Relaxed structures from a DFT study of As substituting for Si at the Σ5 (001) twist grain boundary in diamond-cubic Si

They can include metastable forms and reference structures, such as a clean host or a free molecule. Learned potentials proposed many of the starting structures, and made any amorphous part.

A periodic cell (AsSi251, charge +1), relaxed in r2SCAN:
252
Lattice="8.6081 8.6081 0 -8.6081 8.6081 0 1.5371 -4.3035 33.903" pbc="T T T"
Si 1.142 3.512 0.181
Si 1.141 12.12 0.181
Si -6.319 10.158 0.42
Si 2.289 10.158 0.42
Si -2.649 10.708 0.689
Si 5.959 10.708 0.689
Si -1.782 5.954 0.912
Si -1.782 14.562 0.912
Si -3.615 7.389 1.308
Si 4.992 7.389 1.308
Si -7.921 8.693 1.306
Si 0.687 8.693 1.306
Si -5.449 5.953 1.699
Si 3.159 5.953 1.7
Si -4.582 10.706 1.922
Si 4.026 10.706 1.922
Si -0.911 1.555 2.191
Si -0.911 10.163 2.191
Si 0.241 3.515 2.431
Si 0.241 12.123 2.431
Si -6.941 7.287 2.925
Si 1.667 7.287 2.925
Si -1.318 5.187 3.048
Si -1.318 13.796 3.048
Si 3.608 4.063 3.059
Si -3.725 8.905 3.141
Si 4.883 8.905 3.141
Si 3.608 12.671 3.059
Si 1.776 3.251 4.255
Si -1.874 9.745 4.284
Si 6.734 9.745 4.284
Si 1.775 11.858 4.255
Si -3.235 4.717 4.362
Si 5.373 4.718 4.362
Si 0.056 6.454 4.383
Si 0.056 15.062 4.383
Si -5.381 8.112 4.461
Si 3.227 8.112 4.461
Si -6.129 9.99 5.638
Si 2.479 9.99 5.638
Si -2.544 2.94 5.692
Si -4.281 6.417 5.689
Si 4.327 6.417 5.69
Si -0.86 8.173 5.683
Si 7.748 8.173 5.683
Si -2.544 11.549 5.692
Si 0.891 4.774 5.779
Si 0.891 13.381 5.779
Si -2.592 7.329 7.039
Si 6.016 7.329 7.039
Si -4.337 10.761 7.018
Si 4.272 10.761 7.018
Si 0.831 0.484 7.06
Si -0.851 3.839 7.073
Si -5.971 5.578 7.095
Si 2.636 5.579 7.096
Si 0.831 9.092 7.061
Si -0.851 12.446 7.074
Si 3.446 3.853 8.434
Si -1.738 5.595 8.382
Si 6.87 5.595 8.382
Si -6.849 7.343 8.386
Si 1.759 7.343 8.389
Si -3.465 9.04 8.396
Si 5.143 9.04 8.397
Si 3.447 12.46 8.434
Si -0.018 2.151 8.485
Si -0.018 10.759 8.486
Si 0.011 6.46 9.709
Si 0.013 15.067 9.707
Si -1.766 1.268 9.806
Si 1.731 3.017 9.812
Si -3.452 4.758 9.76
Si 5.154 4.759 9.76
Si -5.149 8.179 9.796
Si 3.459 8.179 9.798
Si -1.766 9.876 9.806
Si 1.733 11.623 9.812
Si -2.642 3.033 11.099
Si 0.843 4.773 11.122
Si -0.837 8.128 11.134
Si 7.771 8.127 11.132
Si -2.644 11.641 11.098
Si 0.845 13.38 11.12
Si 2.586 1.282 11.153
Si -4.278 6.458 11.175
Si 4.329 6.458 11.177
Si 2.588 9.89 11.157
Si -0.899 3.839 12.418
Si -0.896 12.445 12.413
Si 0.854 0.439 12.508
Si 4.273 2.195 12.504
Si -6.068 5.668 12.5
Si 2.537 5.671 12.504
Si 0.854 9.046 12.511
Si 4.277 10.802 12.507
Si -2.487 7.23 12.556
Si 6.124 7.229 12.554
Si -3.233 9.109 13.733
Si 5.376 9.104 13.735
Si -0.062 2.155 13.811
Si 3.229 3.894 13.834
Si -0.061 10.764 13.81
Si 3.231 12.502 13.835
Si -1.784 5.364 13.943
Si 6.825 5.359 13.936
Si -6.74 7.474 13.905
Si 1.867 7.475 13.912
Si 1.307 3.428 15.144
Si -3.615 4.549 15.142
Si 4.994 4.547 15.136
Si -4.89 8.313 15.051
Si 3.721 8.312 15.056
Si 1.315 12.028 15.146
Si -1.671 1.327 15.271
Si -1.671 9.93 15.269
Si -0.252 5.102 15.769
Si -0.248 13.698 15.758
Si 0.904 -1.558 15.995
Si 0.906 7.059 16.006
Si -4.035 6.518 16.279
Si 4.575 6.51 16.274
Si -3.165 2.657 16.5
Si 5.449 2.659 16.496
Si -0.697 -0.098 16.884
Si 3.607 1.228 16.879
Si -0.691 8.531 16.893
Si 3.614 9.825 16.89
Si 1.786 2.673 17.283
Si 1.779 11.258 17.28
Si -5.978 6.494 17.502
Si 2.643 6.515 17.507
Si -2.299 7.072 17.784
Si 6.308 7.054 17.782
Si -1.15 5.106 18.023
Si 7.463 5.095 18.006
Si 0.255 1.358 18.479
Si 0.291 9.928 18.515
Si -2.696 3.422 18.636
Si 5.913 3.42 18.633
Si 2.238 13.137 18.646
Si 2.219 4.556 18.651
Si -5.075 8.289 18.686
Si 3.499 8.315 18.726
Si 0.387 5.369 19.845
Si 0.396 13.952 19.821
Si 3.994 3.901 19.937
Si -3.253 7.478 19.891
Si 5.344 7.471 19.872
Si -1.328 2.157 19.986
Si -4.613 3.881 19.96
Si -1.314 10.773 19.97
As 1.857 0.501 20.057
Si 1.852 9.108 20.054
Si 1.101 7.231 21.225
Si 1.081 -1.431 21.253
Si 2.985 2.241 21.338
Si -3.922 5.661 21.283
Si 4.679 5.668 21.289
Si 6.349 9.046 21.271
Si -2.236 9.062 21.274
Si 2.949 10.796 21.298
Si -0.482 3.84 21.371
Si -0.477 12.445 21.379
Si -0.562 -0.464 22.637
Si -5.704 6.451 22.618
Si 2.885 6.457 22.61
Si -0.548 8.134 22.637
Si 4.658 1.273 22.668
Si 1.246 3.032 22.715
Si -2.23 4.758 22.663
Si 6.377 4.76 22.655
Si 4.637 9.894 22.659
Si 1.264 11.638 22.709
Si 0.356 1.261 23.996
Si -3.113 3.024 24.007
Si 5.497 3.032 24.01
Si -6.525 4.755 24.05
Si 2.091 4.759 24.047
Si -1.39 6.457 24.037
Si 7.218 6.453 24.036
Si -4.857 8.17 24.006
Si 3.751 8.171 23.997
Si 0.357 9.873 23.989
Si -1.372 10.756 25.348
Si 2.053 0.429 25.394
Si -1.376 2.15 25.351
Si -4.808 3.877 25.408
Si 3.799 3.877 25.41
Si 0.342 5.602 25.376
Si 8.95 5.605 25.379
Si -3.128 7.308 25.363
Si 5.478 7.313 25.358
Si 2.054 9.037 25.388
Si 1.194 -1.3 26.74
Si -2.262 0.428 26.706
Si -0.515 3.875 26.726
Si 8.091 3.876 26.725
Si 1.197 7.307 26.734
Si -2.262 9.037 26.707
Si 2.911 2.157 26.768
Si -3.94 5.601 26.755
Si 4.671 5.604 26.753
Si 2.909 10.764 26.764
Si -0.551 -0.453 28.066
Si 4.649 1.279 28.108
Si 1.181 3.041 28.125
Si -2.214 4.741 28.117
Si 6.393 4.742 28.117
Si -5.68 6.455 28.078
Si 2.929 6.457 28.075
Si -0.549 8.153 28.063
Si 4.648 9.889 28.105
Si 1.181 11.649 28.123
Si 0.275 1.275 29.402
Si 0.275 9.882 29.4
Si 3.767 -0.454 29.455
Si -3.103 3.019 29.454
Si 5.505 3.02 29.455
Si -6.52 4.777 29.478
Si 2.09 4.779 29.477
Si -1.35 6.458 29.501
Si 7.257 6.458 29.502
Si 3.767 8.155 29.453
Si 2.016 0.473 30.736
Si 2.016 9.081 30.734
Si -1.413 2.115 30.812
Si 7.196 2.114 30.811
Si -4.823 3.859 30.835
Si 3.786 3.859 30.836
Si -3.145 7.244 30.826
Si 5.463 7.245 30.825
Si 0.436 -2.923 30.886
Si 0.437 5.686 30.885
Si -2.453 0.417 32.149
Si 2.857 2.148 32.135
Si -0.318 3.807 32.053
Si 8.29 3.806 32.053
Si -2.453 9.024 32.149
Si 2.857 10.756 32.135
Si -3.816 5.438 32.231
Si 4.792 5.438 32.231
Si 1.142 -1.053 32.264
Si 1.142 7.555 32.263
Si -1.967 4.6 33.379
Si 6.64 4.6 33.378
Si -0.692 -0.238 33.456
Si 4.236 0.882 33.465
Si -0.692 8.37 33.456
Si 4.236 9.49 33.465
Si 1.246 2.986 33.589
Si 1.246 11.594 33.588

A periodic cell (AsSi251, charge +1), relaxed in r2SCAN:
252
Lattice="8.6081 8.6081 0 -8.6081 8.6081 0 1.5371 -4.3035 33.903" pbc="T T T"
Si 1.143 3.513 0.178
Si 1.143 12.121 0.178
Si -6.317 10.158 0.418
Si 2.291 10.159 0.418
Si -2.648 10.709 0.687
Si 5.96 10.709 0.688
Si -1.78 5.956 0.91
Si -1.78 14.564 0.91
Si -3.614 7.39 1.306
Si 4.994 7.39 1.306
Si -7.92 8.694 1.303
Si 0.688 8.694 1.303
Si -5.447 5.954 1.697
Si 3.161 5.954 1.697
Si -4.58 10.707 1.92
Si 4.028 10.707 1.921
Si -0.909 1.556 2.188
Si -0.909 10.164 2.188
Si 0.243 3.516 2.428
Si 0.243 12.124 2.428
Si -6.939 7.289 2.922
Si 1.669 7.289 2.922
Si -1.316 5.189 3.046
Si -1.316 13.797 3.045
Si 3.61 4.065 3.056
Si -3.723 8.906 3.138
Si 4.885 8.906 3.139
Si 3.61 12.673 3.057
Si 1.778 3.252 4.252
Si -1.871 9.746 4.281
Si 6.737 9.746 4.281
Si 1.777 11.86 4.251
Si -3.233 4.72 4.359
Si 5.375 4.719 4.359
Si 0.059 6.455 4.381
Si 0.058 15.063 4.38
Si -5.379 8.114 4.458
Si 3.228 8.113 4.458
Si -6.126 9.992 5.635
Si 2.482 9.992 5.635
Si -2.541 2.942 5.688
Si -4.278 6.42 5.687
Si 4.329 6.418 5.686
Si -0.857 8.174 5.68
Si 7.75 8.174 5.679
Si -2.542 11.549 5.688
Si 0.895 4.775 5.777
Si 0.893 13.383 5.775
Si -2.589 7.332 7.037
Si 6.019 7.33 7.035
Si -4.333 10.762 7.015
Si 4.275 10.762 7.013
Si 0.834 0.486 7.056
Si -0.848 3.841 7.07
Si -5.968 5.579 7.09
Si 2.641 5.579 7.094
Si 0.835 9.093 7.057
Si -0.848 12.448 7.069
Si 3.451 3.853 8.432
Si -1.734 5.598 8.379
Si 6.873 5.596 8.377
Si -6.844 7.345 8.382
Si 1.762 7.343 8.385
Si -3.462 9.043 8.396
Si 5.147 9.042 8.392
Si 3.452 12.463 8.428
Si -0.014 2.154 8.481
Si -0.016 10.761 8.481
Si 0.015 6.462 9.706
Si 0.015 15.07 9.7
Si -1.763 1.272 9.8
Si 1.735 3.017 9.809
Si -3.449 4.759 9.755
Si 5.161 4.76 9.758
Si -5.146 8.18 9.794
Si 3.463 8.181 9.793
Si -1.76 9.878 9.806
Si 1.737 11.623 9.804
Si -2.637 3.037 11.095
Si 0.847 4.774 11.117
Si -0.836 8.128 11.133
Si 7.78 8.132 11.124
Si -2.643 11.642 11.101
Si 0.855 13.385 11.109
Si 2.59 1.284 11.151
Si -4.27 6.46 11.171
Si 4.329 6.455 11.173
Si 2.589 9.892 11.15
Si -0.892 3.841 12.414
Si -0.875 12.439 12.407
Si 0.855 0.444 12.508
Si 4.275 2.194 12.506
Si -6.062 5.67 12.495
Si 2.538 5.672 12.5
Si 6.125 7.25 12.544
Si 0.861 9.043 12.507
Si 4.279 10.801 12.496
Si -2.482 7.228 12.556
Si -3.242 9.102 13.733
Si 5.375 9.114 13.738
Si -0.057 2.161 13.81
Si 3.223 3.893 13.829
Si -0.074 10.75 13.813
Si 3.246 12.508 13.828
Si 6.772 5.335 13.896
Si -1.776 5.361 13.941
Si -6.738 7.471 13.898
Si 1.865 7.472 13.912
Si 3.715 8.318 15.049
Si -3.603 4.545 15.141
Si -4.891 8.309 15.065
Si 1.348 11.968 15.148
Si 1.313 3.424 15.153
Si 4.975 4.542 15.151
Si -1.668 1.331 15.268
Si -1.682 9.918 15.276
Si -0.249 5.094 15.77
As -0.264 13.679 15.784
Si 0.924 -1.539 16.001
Si 0.905 7.053 16.005
Si -4.025 6.508 16.277
Si 4.566 6.518 16.27
Si -3.16 2.658 16.504
Si 5.441 2.651 16.501
Si -0.69 -0.074 16.889
Si 3.605 1.218 16.898
Si -0.694 8.519 16.896
Si 3.615 9.828 16.888
Si 1.776 2.658 17.289
Si 1.778 11.255 17.309
Si -5.955 6.497 17.512
Si 2.639 6.508 17.512
Si -2.294 7.056 17.787
Si 6.293 7.096 17.767
Si -1.142 5.095 18.023
Si 7.412 5.146 18.118
Si 0.29 1.322 18.52
Si 0.284 9.915 18.523
Si -2.704 3.425 18.642
Si 5.898 3.403 18.645
Si 2.225 4.543 18.651
Si -5.112 8.309 18.729
Si 3.497 8.311 18.724
Si 2.224 13.149 18.654
Si 0.392 5.358 19.846
Si -3.262 7.472 19.877
Si 5.347 7.48 19.883
Si 0.41 13.967 19.875
Si -1.325 2.157 19.972
Si -4.621 3.887 19.964
Si 3.982 3.89 19.963
Si -1.32 10.759 19.98
Si 1.852 0.499 20.056
Si 1.854 9.103 20.06
Si 1.105 -1.371 21.24
Si 1.097 7.225 21.227
Si 2.948 2.188 21.301
Si -3.929 5.667 21.287
Si 4.68 5.667 21.286
Si -2.255 9.05 21.277
Si 6.36 9.057 21.277
Si 2.947 10.797 21.301
Si -0.48 3.83 21.373
Si -0.485 12.434 21.384
Si -0.556 -0.472 22.64
Si -5.718 6.454 22.618
Si 2.885 6.456 22.611
Si -0.555 8.134 22.634
Si 4.637 1.285 22.659
Si 1.26 3.031 22.71
Si -2.231 4.757 22.656
Si 6.374 4.76 22.662
Si 4.638 9.893 22.658
Si 1.262 11.636 22.714
Si 0.355 1.265 23.991
Si -3.113 3.025 24.006
Si 5.494 3.025 24.008
Si 2.086 4.758 24.047
Si -1.393 6.455 24.035
Si 7.215 6.457 24.039
Si -4.857 8.173 24
Si 3.75 8.171 23.996
Si 0.352 9.87 23.989
Si -6.523 4.758 24.05
Si -1.374 2.15 25.348
Si -1.374 10.758 25.348
Si 2.052 0.43 25.389
Si -4.809 3.876 25.407
Si 3.797 3.876 25.408
Si 0.341 5.604 25.375
Si 8.949 5.604 25.378
Si -3.131 7.31 25.36
Si 5.475 7.311 25.36
Si 2.052 9.037 25.387
Si 1.194 -1.299 26.736
Si -2.263 0.429 26.704
Si -0.517 3.876 26.723
Si 8.091 3.876 26.724
Si 1.194 7.308 26.735
Si -2.263 9.037 26.705
Si 2.909 2.156 26.765
Si -3.94 5.602 26.752
Si 4.667 5.602 26.753
Si 2.909 10.763 26.764
Si -0.551 -0.453 28.063
Si 4.648 1.28 28.105
Si 1.18 3.042 28.122
Si -2.215 4.742 28.114
Si 6.393 4.742 28.115
Si -5.68 6.456 28.075
Si 2.927 6.457 28.075
Si -0.55 8.155 28.063
Si 4.648 9.888 28.104
Si 1.181 11.649 28.122
Si 0.274 1.275 29.4
Si 0.275 9.883 29.399
Si 3.767 -0.454 29.452
Si -3.103 3.02 29.452
Si 5.505 3.02 29.453
Si -6.519 4.778 29.476
Si 2.088 4.779 29.476
Si -1.35 6.458 29.499
Si 7.258 6.458 29.499
Si 3.767 8.154 29.452
Si 2.016 0.474 30.733
Si 2.016 9.082 30.733
Si -1.413 2.116 30.809
Si 7.196 2.116 30.809
Si -4.822 3.86 30.833
Si 3.786 3.86 30.833
Si -3.145 7.246 30.823
Si 5.463 7.246 30.824
Si 0.437 -2.922 30.883
Si 0.436 5.686 30.883
Si -2.452 0.417 32.147
Si 2.857 2.149 32.132
Si -0.317 3.807 32.051
Si 8.291 3.807 32.051
Si -2.452 9.025 32.147
Si 2.858 10.757 32.132
Si -3.815 5.439 32.229
Si 4.793 5.439 32.229
Si 1.142 -1.052 32.261
Si 1.142 7.556 32.261
Si -1.967 4.601 33.376
Si 6.642 4.601 33.377
Si -0.691 -0.237 33.454
Si 4.237 0.883 33.462
Si -0.691 8.371 33.454
Si 4.237 9.491 33.462
Si 1.247 2.987 33.586
Si 1.247 11.595 33.586

A periodic cell (AsSi251, charge +1), relaxed in r2SCAN:
252
Lattice="8.6081 8.6081 0 -8.6081 8.6081 0 1.5371 -4.3035 33.903" pbc="T T T"
Si 1.141 3.514 0.18
Si 1.14 12.122 0.18
Si -6.32 10.159 0.42
Si 2.288 10.159 0.42
Si -2.65 10.71 0.689
Si 5.958 10.71 0.689
Si -1.782 5.956 0.912
Si -1.782 14.564 0.912
Si -3.616 7.391 1.308
Si 4.992 7.391 1.308
Si -7.922 8.694 1.306
Si 0.686 8.694 1.306
Si -5.449 5.954 1.699
Si 3.159 5.954 1.699
Si -4.583 10.707 1.922
Si 4.026 10.707 1.922
Si -0.912 1.556 2.19
Si -0.912 10.164 2.19
Si 0.241 3.516 2.43
Si 0.241 12.124 2.43
Si -6.941 7.288 2.924
Si 1.666 7.288 2.924
Si -1.318 5.189 3.047
Si -1.319 13.796 3.048
Si 3.608 4.064 3.059
Si -3.726 8.906 3.14
Si 4.883 8.906 3.14
Si 3.608 12.673 3.059
Si 1.776 3.251 4.254
Si -1.874 9.745 4.283
Si 6.735 9.745 4.283
Si 1.776 11.859 4.253
Si -3.235 4.718 4.361
Si 5.373 4.718 4.361
Si 0.056 6.454 4.382
Si 0.056 15.062 4.382
Si -5.381 8.113 4.461
Si 3.227 8.113 4.46
Si -6.128 9.991 5.637
Si 2.48 9.991 5.637
Si -2.543 2.941 5.691
Si -4.28 6.417 5.689
Si 4.327 6.417 5.688
Si -0.86 8.173 5.682
Si 7.749 8.173 5.681
Si -2.544 11.548 5.691
Si 0.891 4.774 5.778
Si 0.892 13.382 5.778
Si -2.591 7.328 7.039
Si 6.017 7.329 7.037
Si -4.335 10.76 7.017
Si 4.273 10.761 7.016
Si 0.832 0.484 7.059
Si -0.85 3.839 7.073
Si -5.97 5.578 7.094
Si 2.638 5.577 7.094
Si 0.832 9.092 7.059
Si -0.849 12.446 7.072
Si 3.448 3.851 8.433
Si -1.737 5.595 8.382
Si 6.872 5.595 8.379
Si -6.846 7.343 8.385
Si 1.759 7.342 8.386
Si -3.463 9.039 8.396
Si 5.145 9.04 8.394
Si 3.449 12.46 8.432
Si -0.016 2.151 8.484
Si -0.016 10.759 8.484
Si 0.014 6.458 9.709
Si 0.014 15.067 9.704
Si -1.765 1.269 9.804
Si 1.733 3.015 9.812
Si -3.452 4.757 9.76
Si 5.157 4.757 9.757
Si -5.147 8.178 9.796
Si 3.459 8.18 9.792
Si -1.762 9.873 9.805
Si 1.735 11.623 9.81
Si -2.64 3.032 11.099
Si 0.846 4.77 11.122
Si -0.834 8.125 11.134
Si 7.775 8.128 11.128
Si -2.642 11.639 11.095
Si 0.849 13.381 11.117
Si 2.589 1.281 11.154
Si -4.275 6.458 11.176
Si 4.328 6.457 11.169
Si 2.589 9.889 11.153
Si -0.895 3.835 12.418
Si -0.89 12.439 12.408
Si 0.855 0.44 12.51
Si 4.278 2.192 12.504
Si -6.067 5.668 12.502
Si 2.541 5.669 12.501
Si 6.119 7.238 12.542
Si 0.861 9.041 12.51
Si 4.277 10.8 12.504
Si -2.482 7.225 12.555
Si -3.231 9.103 13.731
Si 5.379 9.107 13.735
Si -0.056 2.156 13.816
Si 3.232 3.891 13.831
Si -0.062 10.758 13.808
Si 3.237 12.502 13.832
Si -1.778 5.359 13.942
Si 6.812 5.361 13.914
Si -6.734 7.478 13.908
Si 1.874 7.47 13.913
Si -3.61 4.546 15.139
Si 4.999 4.544 15.136
Si -4.88 8.311 15.062
Si 3.728 8.309 15.057
Si 1.324 12.01 15.148
Si 1.317 3.424 15.151
Si -1.672 1.325 15.272
Si -1.665 9.918 15.269
Si -0.192 13.752 15.673
Si -0.246 5.094 15.768
Si 0.931 -1.516 16.024
Si 0.91 7.051 16.004
Si -4.022 6.511 16.279
Si 4.572 6.5 16.279
Si 5.447 2.649 16.482
Si -3.159 2.66 16.502
Si -0.69 -0.073 16.901
Si 3.609 1.22 16.898
Si -0.686 8.52 16.894
Si 3.62 9.826 16.888
Si 1.776 2.657 17.287
Si 1.783 11.258 17.29
Si -5.949 6.516 17.52
Si 2.641 6.506 17.514
Si -2.289 7.059 17.786
Si 6.3 7.075 17.79
Si -1.139 5.097 18.021
As 7.484 5.074 18.008
Si 0.287 1.329 18.524
Si 0.301 9.917 18.516
Si -2.699 3.427 18.64
Si 5.874 3.363 18.644
Si 2.219 4.543 18.65
Si 2.248 13.149 18.639
Si -5.099 8.319 18.737
Si 3.507 8.31 18.721
Si 0.39 5.361 19.848
Si -3.252 7.475 19.879
Si 5.351 7.474 19.892
Si 0.45 13.943 19.892
Si -1.325 2.164 19.978
Si -4.612 3.89 19.966
Si 3.973 3.897 19.966
Si -1.308 10.753 19.975
Si 1.856 0.508 20.053
Si 1.864 9.104 20.059
Si 1.099 -1.356 21.238
Si 1.098 7.229 21.226
Si 2.946 2.192 21.308
Si -3.925 5.672 21.288
Si 4.675 5.67 21.294
Si -2.255 9.054 21.28
Si 6.359 9.062 21.279
Si 2.95 10.8 21.298
Si -0.483 3.837 21.378
Si -0.5 12.435 21.385
Si -0.56 -0.466 22.644
Si -5.72 6.454 22.614
Si 2.879 6.459 22.616
Si -0.552 8.139 22.634
Si 4.637 1.29 22.662
Si 1.257 3.037 22.714
Si -2.232 4.763 22.661
Si 6.367 4.766 22.668
Si 4.637 9.897 22.661
Si 1.263 11.641 22.708
Si 0.354 1.27 23.994
Si -3.114 3.029 24.009
Si 5.491 3.027 24.013
Si -6.526 4.762 24.049
Si -1.394 6.462 24.037
Si 7.214 6.462 24.043
Si -4.861 8.176 23.999
Si 3.749 8.175 23.998
Si 0.351 9.876 23.988
Si 2.083 4.761 24.052
Si 2.05 0.433 25.391
Si -1.377 2.154 25.351
Si -4.813 3.878 25.408
Si 3.795 3.88 25.412
Si 0.338 5.609 25.378
Si 8.947 5.607 25.38
Si -3.134 7.313 25.36
Si 5.472 7.315 25.363
Si 2.05 9.042 25.388
Si -1.375 10.761 25.351
Si 1.193 -1.296 26.738
Si -2.265 0.432 26.707
Si -0.519 3.88 26.726
Si 8.089 3.879 26.727
Si 1.192 7.313 26.736
Si -2.266 9.04 26.706
Si 2.907 2.159 26.767
Si -3.943 5.605 26.753
Si 4.665 5.606 26.756
Si 2.907 10.767 26.766
Si -0.553 -0.451 28.066
Si 4.646 1.283 28.107
Si 1.178 3.045 28.125
Si -2.218 4.745 28.116
Si 6.391 4.745 28.117
Si -5.682 6.459 28.077
Si 2.925 6.46 28.076
Si -0.553 8.158 28.065
Si 4.646 9.891 28.107
Si 1.179 11.652 28.125
Si 0.272 1.278 29.402
Si 0.272 9.885 29.402
Si 3.765 -0.451 29.454
Si -3.106 3.023 29.454
Si 5.503 3.022 29.455
Si -6.521 4.781 29.478
Si 2.086 4.782 29.477
Si -1.353 6.461 29.5
Si 7.256 6.461 29.502
Si 3.765 8.157 29.454
Si 2.014 0.476 30.735
Si 2.013 9.084 30.735
Si -1.415 2.118 30.811
Si 7.194 2.118 30.812
Si -4.825 3.862 30.836
Si 3.783 3.862 30.835
Si -3.147 7.248 30.826
Si 5.461 7.247 30.826
Si 0.435 -2.92 30.886
Si 0.434 5.688 30.885
Si -2.454 0.419 32.149
Si 2.855 2.151 32.134
Si -0.319 3.809 32.053
Si 8.289 3.809 32.053
Si -2.454 9.027 32.149
Si 2.855 10.758 32.135
Si -3.817 5.44 32.231
Si 4.791 5.44 32.231
Si 1.14 -1.05 32.263
Si 1.14 7.557 32.263
Si -1.969 4.602 33.378
Si 6.639 4.602 33.378
Si -0.693 -0.236 33.456
Si 4.235 0.884 33.464
Si -0.693 8.372 33.456
Si 4.235 9.492 33.464
Si 1.245 2.988 33.588
Si 1.245 11.596 33.588
